Relaxed structures: P63/mcm Sc5Si3(0001) on P-3m1 PtSe2(0001)

3 cells of Sc5Si3(0001) on 13 of PtSe2(0001), with [10-10] along [7-5-20]; the film is strained by −1.5% and −1.5% in the plane and +0.7% along its normal. The learned potential PET-MAD placed the film on the substrate, for up to three pairs of terminations. DFT then relaxed up to 6 Å on each side of the interface, with the rest of the substrate held and the rest of the film rigid, and the same atoms of each slab alone.

The strained slab of P63/mcm Sc5Si3(0001) alone (60 Sc and 36 Si atoms), relaxed in r2SCAN+rVV10:
96
Lattice="-3.7303 12.9221 0 -9.3257 -9.6915 0 0 0 24" pbc="T T F"
Sc -9.499 -6.187 6.938
Si -7.341 -4.684 6.928
Si -4.045 -2.102 6.929
Sc -6.673 -1.981 6.938
Si -9.053 -0.863 6.93
Sc -4.268 0.518 6.938
Si -1.593 1.291 6.93
Sc -7.634 1.351 6.938
Si -5.476 2.854 6.928
Si -9.641 3.282 6.929
Sc -12.268 3.403 6.938
Si -2.18 5.436 6.928
Sc -4.808 5.557 6.937
Sc -9.863 5.902 6.938
Si -7.188 6.675 6.93
Sc -2.403 8.056 6.937
Sc -5.769 8.889 6.938
Si -3.611 10.392 6.928
Sc -4.949 -4.344 8.143
Sc -9.3 -3.269 8.143
Sc -1.839 -1.115 8.143
Sc -10.544 1.04 8.143
Sc -3.084 3.194 8.143
Sc -7.435 4.269 8.143
Sc -7.605 -5.748 9.716
Si -10.279 -5.437 9.726
Si -6.932 -3.03 9.724
Si -10.69 -1.336 9.724
Sc -4.835 -1.343 9.714
Sc -8 -0.559 9.715
Si -3.229 0.818 9.724
Sc -0.54 1.594 9.715
Sc -5.74 1.79 9.716
Si -8.414 2.1 9.726
Si -12.527 2.355 9.724
Sc -10.43 4.041 9.715
Si -5.067 4.508 9.724
Si -8.825 6.202 9.724
Sc -2.97 6.195 9.714
Sc -6.135 6.979 9.715
Sc -3.875 9.328 9.716
Si -6.549 9.638 9.726
Sc -4.949 -4.345 11.187
Sc -9.3 -3.267 11.187
Sc -1.839 -1.113 11.187
Sc -10.544 1.039 11.187
Sc -3.084 3.193 11.187
Sc -7.434 4.271 11.187
Sc -9.414 -6.27 12.611
Sc -6.644 -1.865 12.605
Sc -4.383 0.484 12.609
Sc -7.549 1.268 12.611
Sc -12.239 3.519 12.605
Sc -4.778 5.672 12.605
Sc -9.979 5.868 12.609
Sc -2.518 8.022 12.609
Sc -5.684 8.805 12.611
Si -7.324 -4.608 12.665
Si -3.987 -2.159 12.664
Si -9.13 -0.887 12.667
Si -1.669 1.267 12.667
Si -5.459 2.93 12.665
Si -9.582 3.226 12.664
Si -2.122 5.379 12.664
Si -7.265 6.651 12.667
Si -3.594 10.468 12.665
Sc -4.949 -4.346 14.13
Sc -9.3 -3.268 14.13
Sc -1.84 -1.114 14.13
Sc -10.545 1.038 14.13
Sc -3.084 3.192 14.13
Sc -7.435 4.27 14.13
Sc -7.603 -5.74 15.404
Sc -4.829 -1.348 15.397
Sc -8.008 -0.562 15.399
Sc -0.547 1.591 15.399
Sc -5.737 1.798 15.404
Sc -10.424 4.036 15.397
Sc -2.964 6.189 15.397
Sc -6.143 6.976 15.399
Sc -3.872 9.336 15.404
Si -10.306 -5.411 15.677
Si -6.941 -3.067 15.677
Si -10.653 -1.324 15.672
Si -3.192 0.83 15.672
Si -8.441 2.127 15.677
Si -12.537 2.318 15.677
Si -5.076 4.471 15.677
Si -8.788 6.214 15.672
Si -6.575 9.665 15.677
Sc -4.95 -4.349 17.042
Sc -9.302 -3.264 17.041
Sc -1.842 -1.11 17.041
Sc -10.546 1.036 17.042
Sc -3.085 3.189 17.042
Sc -7.437 4.274 17.041
